Relaxed point defects in Gd3Al5O12 (Ia-3d)

Each is one defect in a periodic cell, named by the atoms that it adds and removes. Nearby atoms may have rearranged, and its site needn't be the most stable one. Unless it was free, the lattice is the bulk crystal's, which may come from another functional.

One O vacancy (Al20Gd12O47), relaxed in r2SCAN:
79
Lattice="6.0534 6.0534 -6.0534 6.0534 6.0534 6.0534 6.0534 -6.0534 6.0534" pbc="T T T"
Al 6.054 6.052 -6.051
O 7.282 3.622 -3.405
Gd 7.566 6.045 -3.044
O 9.465 4.821 -2.433
O 5.669 5.464 -1.794
Gd 6.05 3.026 -1.509
O 8.486 2.643 -1.239
O 3.621 3.402 -1.229
O 9.67 8.7 -1.229
O 7.852 6.437 -0.593
O 11.515 4.259 -0.388
Gd 3.03 1.488 0.006
Al 9.077 1.51 -0.015
Gd 9.088 4.544 -0.02
Al 6.059 6.054 0.001
Al 9.077 7.569 0.004
O 5.472 1.795 0.4
O 6.655 4.256 0.388
O 11.498 10.312 0.391
O 1.789 -0.381 0.591
O 7.848 0.391 0.6
O 10.313 6.441 0.592
O 9.673 2.64 1.214
Al 6.064 3.032 1.524
Gd 12.127 3.029 1.504
Al 12.114 9.084 1.512
O 5.675 -0.594 1.799
O 11.712 0.602 1.798
O 12.491 5.464 1.795
O 9.46 -1.218 2.447
O 3.408 1.23 2.437
O 8.701 4.813 2.441
O 4.818 3.619 2.639
O 10.879 8.488 2.64
O 7.299 2.466 2.688
Al 9.079 -3.027 3.029
Al 4.537 -0.003 3.021
Gd 7.561 0 3.036
Al 10.591 0.013 3.037
Al 9.11 3.022 2.975
Al 15.128 3.026 3.024
Al 7.566 6.045 3.031
Gd 10.593 6.057 3.036
Al 13.619 6.054 3.028
O 7.282 -2.43 3.408
O 13.337 2.434 3.411
O 10.879 3.613 3.395
O 9.457 1.258 3.636
O 14.748 4.823 3.62
O 8.693 7.282 3.614
O 5.663 0.594 4.256
O 6.432 5.447 4.257
O 12.492 6.649 4.26
Al 6.053 -3.028 4.535
Al 12.103 3.025 4.539
Gd 6.013 3.029 4.552
O 7.851 -0.385 5.459
O 10.301 5.667 5.454
O 16.363 6.434 5.454
O 6.643 -4.259 5.663
O 11.518 1.793 5.67
O 12.697 4.26 5.665
Al 9.016 4.47 5.945
Al 9.082 -1.518 6.052
Al 6.055 0 6.053
Gd 9.085 1.518 6.065
Gd 15.125 4.545 6.059
Al 12.096 6.05 6.055
O 6.656 1.8 6.428
O 10.312 -0.384 6.645
O 8.484 -2.645 7.284
O 14.541 2.649 7.285
O 9.671 3.411 7.276
Gd 12.093 3.034 7.564
O 12.493 0.588 7.852
O 8.693 1.23 8.485
Gd 10.592 0.002 9.078
Al 9.078 3.03 9.068
O 10.874 2.432 9.462
